Relaxed structures: Fdd2 Sr3P4(100) on R-3 Ba2BiSbO6(11-20)

2 cells of Sr3P4(100) on 2 of Ba2BiSbO6(11-20), with [001] along [1-10-1]; the film is strained by +3.1% and −1.6% in the plane and −0.1% along its normal. The learned potential PET-MAD placed the film on the substrate, for up to three pairs of terminations. DFT then relaxed up to 6 Å on each side of the interface, with the rest of the substrate held and the rest of the film rigid, and the same atoms of each slab alone.

The interface (24 Ba, 12 Bi, 72 O, 56 P, 12 Sb and 42 Sr atoms), relaxed in r2SCAN+rVV10:
218
Lattice="6.0145 0 0 -0.2069 17.0832 0 0 0 57.6" pbc="T T F"
O 0.68 4.296 6.989
O 4.237 8.514 7.029
O 0.577 12.838 6.989
O 4.133 17.055 7.029
Bi 2.514 4.289 7.864
Bi 2.411 12.831 7.864
Ba 5.656 2.16 7.961
Ba 5.61 6.386 8.038
Ba 5.553 10.702 7.961
Ba 5.507 14.927 8.038
O 2.742 2.007 8.17
O 2.639 10.548 8.17
Sb 2.897 0.021 8.257
O 2.642 6.573 8.321
Sb 2.794 8.562 8.257
O 2.538 15.114 8.321
O 1.027 0.048 8.838
O 0.924 8.59 8.838
O 4.695 4.133 9.567
O 4.592 12.674 9.567
O 1.593 4.222 9.845
O 1.489 12.764 9.845
O 3.91 0.083 9.925
O 3.806 8.625 9.925
O -0.076 6.296 10.849
O -0.18 14.838 10.849
Sb 5.953 4.305 11.046
Sb 5.849 12.847 11.046
Bi 5.972 0.004 11.092
Ba 2.975 2.303 11.078
Ba 2.892 6.33 11.1
Bi 5.869 8.545 11.092
Ba 2.872 10.845 11.078
Ba 2.789 14.872 11.1
O 0.01 2.326 11.309
O -0.093 10.867 11.309
O 4.415 4.459 12.324
O 4.312 13 12.324
O 1.205 4.488 12.612
O 1.647 8.325 12.569
O 1.102 13.03 12.612
O 1.543 16.866 12.569
O 4.451 8.354 12.857
O 4.348 16.895 12.857
O 3.004 1.977 13.819
O 2.9 10.519 13.819
Sb 3.007 0 14.107
Ba 5.979 2.129 14.107
Bi 2.956 4.271 14.107
Ba -0.068 6.413 14.107
Sb 2.904 8.542 14.107
Ba 5.876 10.67 14.107
Bi 2.852 12.812 14.107
Ba -0.172 14.954 14.107
O 2.907 6.564 14.395
O 2.804 15.106 14.395
O 1.46 0.188 15.357
O 1.357 8.73 15.357
O 4.264 0.217 15.645
O 4.706 4.054 15.603
O 4.161 8.759 15.645
O 4.602 12.595 15.603
O 1.496 4.083 15.89
O 1.392 12.624 15.89
O -0.055 6.248 16.852
O -0.159 14.79 16.852
Bi 0 0 17.14
Ba 2.991 2.142 17.14
Sb -0.052 4.271 17.14
Ba 2.92 6.4 17.14
Bi -0.103 8.542 17.14
Ba 2.887 10.684 17.14
Sb -0.155 12.812 17.14
Ba 2.817 14.941 17.14
O 5.966 2.294 17.428
O 5.863 10.835 17.428
O 4.415 4.459 18.39
O 4.312 13 18.39
O 1.647 8.325 18.636
O 1.543 16.866 18.636
O 1.205 4.488 18.678
O 1.102 13.03 18.678
O 4.451 8.354 18.923
O 4.348 16.895 18.923
O 3.033 10.503 19.921
O 2.961 1.937 20.047
Ba 5.954 2.163 20.192
Bi 2.926 4.303 20.166
Ba -0.055 6.41 20.237
Sb 2.949 8.545 20.174
Ba -0.12 10.751 20.174
Bi 2.89 12.796 20.209
Ba 5.816 14.875 20.156
Sb 2.764 17.027 20.173
O 2.734 15.056 20.405
O 2.974 6.588 20.511
O 1.26 0.006 21.319
O 1.5 8.806 21.474
O 4.479 12.854 21.625
O 4.173 0.031 21.742
O 4.388 8.828 21.733
O 1.519 4.214 21.838
O 4.721 4.254 21.792
O 1.369 12.59 22.241
O 5.894 6.495 22.923
O 5.949 2.105 23.011
Ba 3.033 2.262 23.051
Ba 2.89 10.717 23.135
Ba 2.827 14.735 23.144
Bi 5.801 17.062 23.122
Ba 3.053 6.215 23.207
Bi -0.08 8.523 23.264
Sb 5.957 4.172 23.356
Sb -0.078 12.537 23.757
O -0.003 14.497 23.891
O 2.116 0.045 23.982
O 4.218 4.112 24.544
O 2.571 8.287 24.964
O 1.34 11.964 25.069
P 4.092 8.773 25.271
P 1.497 0.392 25.488
O 4.683 12.797 25.876
P 5.325 7.251 26.189
Sr 5.535 14.983 26.385
P 2.522 15.818 26.367
Sr 5.246 4.307 26.714
Sr 5.66 10.89 26.858
Sr 2.605 12.796 26.941
Sr 2.216 7.502 27.291
Sr 2.845 1.366 27.786
P 5.756 1.679 28.39
P 5.318 7.147 28.414
P 2.481 10.18 28.468
P 2.356 15.542 28.499
P 3.787 5.668 29.132
P 0.706 14.203 29.168
P 1.074 2.971 29.591
P 3.958 11.406 29.558
Sr 0.885 5.801 30.649
Sr 3.884 8.543 30.73
Sr 0.928 11.448 30.702
Sr 3.885 14.299 30.657
Sr 0.687 17.013 30.685
Sr 4.076 2.945 30.755
P 0.988 2.914 31.857
P 3.892 11.456 31.857
P 0.999 8.495 32.038
P 3.903 17.036 32.038
P 5.563 4.222 32.954
P 2.452 12.763 32.954
P 2.435 7.173 33.124
P 5.339 15.714 33.124
Sr 2.458 4.251 34.229
Sr 5.362 12.793 34.229
Sr 5.498 1.499 34.324
Sr 5.479 7.145 34.275
Sr 2.388 10.04 34.324
Sr 2.369 15.687 34.275
P 2.441 7.118 35.421
P 5.345 15.66 35.421
P 2.576 1.519 35.599
P 5.479 10.06 35.599
P 1.014 5.795 36.518
P 3.918 14.336 36.518
P 3.997 2.857 36.69
P 0.887 11.399 36.69
Sr 1.027 2.871 37.84
Sr 3.938 5.776 37.783
Sr 3.931 11.413 37.84
Sr 0.827 14.317 37.783
Sr 0.904 8.528 37.891
Sr 3.808 17.07 37.891
P 3.995 2.914 38.982
P 0.884 11.456 38.982
P 4.006 8.495 39.163
P 0.895 17.036 39.163
P 2.555 4.222 40.078
P 5.459 12.763 40.078
P 5.443 7.173 40.249
P 2.332 15.714 40.249
Sr 2.491 1.499 41.449
Sr 5.465 4.251 41.354
Sr 2.472 7.145 41.4
Sr 5.395 10.04 41.449
Sr 2.355 12.793 41.354
Sr 5.376 15.687 41.4
P 5.449 7.118 42.546
P 2.338 15.66 42.546
P 5.583 1.519 42.724
P 2.472 10.06 42.724
P 4.022 5.795 43.643
P 0.911 14.336 43.643
P 0.99 2.857 43.815
P 3.894 11.399 43.815
Sr 4.041 2.836 44.926
Sr 0.867 5.856 44.908
Sr 0.93 11.378 44.926
Sr 3.771 14.397 44.908
Sr 3.962 8.508 44.99
Sr 0.851 17.05 44.99
P 1.036 2.904 46.057
P 3.94 11.445 46.057
P 3.658 0.156 46.739
P 0.547 8.698 46.739
P 5.643 4.195 47.216
P 2.292 7.318 47.183
P 2.532 12.736 47.216
P 5.196 15.859 47.183
Sr 2.728 4.429 48.075
Sr 5.632 12.971 48.075
Sr 5.833 1.412 48.416
Sr 2.722 9.953 48.416
Sr 5.897 6.722 49.069
Sr 2.786 15.264 49.069
P 2.899 7.232 49.413
P 5.803 15.774 49.413
P 2.168 5.61 50.623
P 5.072 14.152 50.623

The strained slab of Fdd2 Sr3P4(100) alone (56 P and 42 Sr atoms), relaxed in r2SCAN+rVV10:
98
Lattice="6.0145 0 0 -0.2069 17.0832 0 0 0 40.32" pbc="T T F"
P 2.097 0.2 7.358
P 5.002 8.741 7.357
P 5.835 7.137 8.517
P 2.724 15.679 8.517
Sr 2.842 7.527 8.971
Sr 5.745 16.068 8.972
Sr 5.752 4.386 9.556
Sr 2.642 12.928 9.556
Sr 2.712 1.367 9.887
Sr 5.616 9.909 9.887
P 5.642 1.589 10.759
P 5.359 7.041 10.756
P 2.531 10.13 10.758
P 2.248 15.583 10.756
P 3.642 5.621 11.334
P 0.531 14.163 11.335
P 1.002 2.901 11.929
P 3.906 11.443 11.929
Sr 4.011 2.949 13.041
Sr 0.931 5.817 12.975
Sr 3.815 8.46 13.035
Sr 0.9 11.491 13.041
Sr 3.835 14.359 12.975
Sr 0.704 17.001 13.035
P 0.954 2.928 14.187
P 3.857 11.469 14.187
P 0.965 8.508 14.368
P 3.869 17.05 14.368
P 5.529 4.235 15.284
P 2.418 12.777 15.284
P 2.401 7.186 15.454
P 5.305 15.728 15.454
Sr 2.424 4.265 16.559
Sr 5.445 7.158 16.605
Sr 5.328 12.806 16.559
Sr 2.334 15.7 16.605
Sr 5.464 1.512 16.654
Sr 2.353 10.054 16.654
P 2.407 7.132 17.751
P 5.311 15.674 17.751
P 2.542 1.532 17.929
P 5.445 10.074 17.929
P 0.98 5.808 18.848
P 3.884 14.35 18.848
P 3.963 2.871 19.02
P 0.853 11.412 19.02
Sr 3.904 5.789 20.113
Sr 0.793 14.331 20.113
Sr 3.981 0 20.221
Sr 0.993 2.885 20.169
Sr 0.87 8.542 20.221
Sr 3.897 11.426 20.169
P 3.961 2.928 21.312
P 0.85 11.469 21.312
P 3.972 8.508 21.493
P 0.861 17.05 21.493
P 2.521 4.235 22.408
P 5.425 12.777 22.408
P 5.409 7.186 22.579
P 2.298 15.728 22.579
Sr 5.431 4.265 23.684
Sr 2.438 7.158 23.73
Sr 2.321 12.806 23.684
Sr 5.342 15.7 23.73
Sr 2.457 1.512 23.779
Sr 5.361 10.054 23.779
P 5.414 7.132 24.876
P 2.304 15.674 24.876
P 5.549 1.532 25.054
P 2.438 10.074 25.054
P 3.987 5.808 25.973
P 0.877 14.35 25.973
P 0.956 2.871 26.145
P 3.86 11.412 26.145
Sr 0.833 5.869 27.238
Sr 3.737 14.411 27.238
Sr 4.006 2.85 27.256
Sr 3.928 8.522 27.32
Sr 0.896 11.391 27.256
Sr 0.817 17.063 27.32
P 1.002 2.917 28.387
P 3.906 11.459 28.387
P 3.624 0.17 29.069
P 0.513 8.711 29.069
P 5.609 4.208 29.546
P 2.258 7.331 29.513
P 2.498 12.75 29.546
P 5.162 15.873 29.513
Sr 2.694 4.443 30.405
Sr 5.598 12.984 30.405
Sr 5.799 1.425 30.746
Sr 2.688 9.967 30.746
Sr 5.863 6.736 31.399
Sr 2.752 15.277 31.399
P 2.865 7.246 31.743
P 5.769 15.787 31.743
P 2.134 5.623 32.953
P 5.038 14.165 32.953

The interface (24 Ba, 12 Bi, 72 O, 56 P, 12 Sb and 42 Sr atoms), relaxed in r2SCAN+rVV10:
218
Lattice="6.0145 0 0 -0.2069 17.0832 0 0 0 57.6" pbc="T T F"
O 1.667 0.005 7.042
O 5.295 4.296 6.973
O 1.564 8.547 7.042
O 5.191 12.838 6.973
Bi 3.452 4.273 7.826
Bi 3.348 12.815 7.826
Ba 0.333 2.189 8.038
Ba 0.23 10.73 8.038
Ba 0.265 6.415 8.079
Ba 0.162 14.957 8.079
O 3.272 2.019 8.188
O 3.169 10.561 8.188
Sb 3.131 0.03 8.251
O 3.193 6.58 8.294
Sb 3.028 8.572 8.251
O 3.09 15.122 8.294
O 4.989 0.059 8.867
O 4.886 8.6 8.867
O 4.432 4.21 9.74
O 4.328 12.751 9.74
O 1.356 4.189 9.776
O 1.252 12.731 9.776
O 2.1 0.081 9.905
O 1.997 8.623 9.905
O -0.06 6.307 10.909
O -0.163 14.849 10.909
Bi 0.088 0.001 11.15
Ba 2.998 2.316 11.102
Sb 5.949 4.313 11.108
Ba 2.936 6.304 11.088
Bi -0.016 8.542 11.15
Ba 2.895 10.857 11.102
Sb 5.845 12.855 11.108
Ba 2.832 14.846 11.088
O 5.941 2.329 11.34
O 5.838 10.871 11.34
O 4.415 4.459 12.384
O 4.312 13 12.384
O 1.647 8.325 12.63
O 1.543 16.866 12.63
O 1.205 4.488 12.672
O 1.102 13.03 12.672
O 4.451 8.354 12.917
O 4.348 16.895 12.917
O 3.004 1.977 13.88
O 2.9 10.519 13.88
Sb 3.007 0 14.167
Ba 5.979 2.129 14.167
Bi 2.956 4.271 14.167
Ba -0.068 6.413 14.167
Sb 2.904 8.542 14.167
Ba 5.876 10.67 14.167
Bi 2.852 12.812 14.167
Ba -0.172 14.954 14.167
O 2.907 6.564 14.455
O 2.804 15.106 14.455
O 1.46 0.188 15.417
O 1.357 8.73 15.417
O 4.264 0.217 15.705
O 4.706 4.054 15.663
O 4.161 8.759 15.705
O 4.602 12.595 15.663
O 1.496 4.083 15.95
O 1.392 12.624 15.95
O -0.055 6.248 16.913
O -0.159 14.79 16.913
Bi 0 0 17.2
Ba 2.991 2.142 17.2
Sb -0.052 4.271 17.2
Ba 2.92 6.4 17.2
Bi -0.103 8.542 17.2
Ba 2.887 10.684 17.2
Sb -0.155 12.812 17.2
Ba 2.817 14.941 17.2
O 5.966 2.294 17.488
O 5.863 10.835 17.488
O 4.415 4.459 18.45
O 4.312 13 18.45
O 1.205 4.488 18.738
O 1.647 8.325 18.696
O 1.102 13.03 18.738
O 1.543 16.866 18.696
O 4.451 8.354 18.983
O 4.348 16.895 18.983
O 2.977 10.479 20.022
O 3.052 1.933 20.054
Bi 2.932 4.284 20.198
Bi 2.829 12.779 20.19
Ba -0.178 15.019 20.206
Sb 2.836 17.046 20.218
Ba 5.982 2.103 20.273
Sb 2.914 8.499 20.253
Ba 5.862 10.56 20.318
Ba -0.075 6.418 20.381
O 2.869 15.045 20.393
O 2.941 6.541 20.506
O 1.638 0.039 21.58
O 1.478 8.702 21.575
O 4.53 0.057 21.655
O 1.213 4.128 21.653
O 4.362 8.68 21.835
O 4.371 12.49 21.817
O 4.417 4.234 21.96
O 1.156 12.524 22.083
O 5.723 14.883 22.817
O 5.849 2.178 23.005
Ba 2.952 2.149 23.057
O 0.022 6.175 23.08
Ba 2.67 15.088 23.057
Ba 2.778 6.187 23.241
Ba 2.714 10.549 23.167
Sb -0.007 4.183 23.251
Sb 5.643 12.923 23.273
Bi 5.782 0.043 23.421
Bi 5.478 8.453 23.71
O 5.524 10.602 23.972
O 1.62 4.034 24.356
O 3.7 17.031 24.397
O 3.644 8.23 24.77
P 4.61 4.257 25.317
P 1.992 13.124 25.379
O 2.655 14.526 25.965
Sr 5.44 11.569 26.266
P 5.214 2.404 26.367
P 2.498 11.383 26.548
Sr 2.13 3.315 26.667
Sr 3.902 16.641 26.71
Sr 2.686 8.538 26.981
Sr 5.213 5.784 27.636
Sr 2.043 13.826 28.148
P 4.813 2.845 28.476
P 2.091 5.848 28.454
P 5.737 9.426 28.529
P 1.431 10.881 28.576
P 4.986 14.364 28.574
P 3.201 1.444 29.155
P 3.44 7.117 29.674
P 0.325 15.729 29.671
Sr 0.401 1.542 30.593
Sr 0.441 7.181 30.732
Sr 3.443 10.038 30.656
Sr 3.323 4.168 30.753
Sr 3.326 15.876 30.79
Sr 0.174 12.801 30.883
P 3.364 7.186 31.912
P 0.253 15.728 31.912
P 0.471 4.225 32.093
P 3.375 12.767 32.093
P 1.924 8.494 33.009
P 4.828 17.035 33.009
P 1.907 2.903 33.18
P 4.811 11.445 33.18
Sr 4.951 2.875 34.33
Sr 4.834 8.523 34.284
Sr 1.841 11.417 34.33
Sr 1.723 17.065 34.284
Sr 1.86 5.771 34.38
Sr 4.763 14.312 34.38
P 1.913 2.849 35.477
P 4.817 11.39 35.477
P 4.952 5.791 35.654
P 1.841 14.332 35.654
P 0.487 1.525 36.573
P 3.39 10.067 36.573
P 0.359 7.129 36.745
P 3.263 15.671 36.745
Sr 3.41 1.506 37.838
Sr 0.3 10.048 37.838
Sr 0.376 4.259 37.946
Sr 3.403 7.143 37.895
Sr 3.28 12.8 37.946
Sr 0.293 15.685 37.895
P 0.356 7.186 39.037
P 3.26 15.728 39.037
P 3.478 4.225 39.218
P 0.368 12.767 39.218
P 4.932 8.494 40.134
P 1.821 17.035 40.134
P 4.915 2.903 40.304
P 1.804 11.445 40.304
Sr 1.827 8.523 41.409
Sr 4.731 17.065 41.409
Sr 1.944 2.875 41.455
Sr 4.867 5.771 41.505
Sr 4.848 11.417 41.455
Sr 1.756 14.312 41.505
P 4.921 2.849 42.601
P 1.81 11.39 42.601
P 1.944 5.791 42.779
P 4.848 14.332 42.779
P 3.494 1.525 43.698
P 0.383 10.067 43.698
P 3.366 7.129 43.87
P 0.255 15.671 43.87
Sr 0.339 1.586 44.964
Sr 3.434 4.238 45.045
Sr 0.402 7.108 44.981
Sr 3.243 10.128 44.964
Sr 0.324 12.78 45.045
Sr 3.306 15.65 44.981
P 3.412 7.176 46.112
P 0.301 15.717 46.112
P 0.019 4.428 46.794
P 2.923 12.97 46.794
P 1.764 3.048 47.238
P 4.668 11.59 47.238
P 2.004 8.467 47.271
P 4.908 17.008 47.271
Sr 2.2 0.16 48.131
Sr 5.104 8.701 48.131
Sr 2.194 5.684 48.472
Sr 5.098 14.225 48.472
Sr 5.369 2.452 49.125
Sr 2.258 10.994 49.125
P 2.371 2.963 49.468
P 5.275 11.504 49.468
P 1.64 1.34 50.678
P 4.544 9.882 50.678
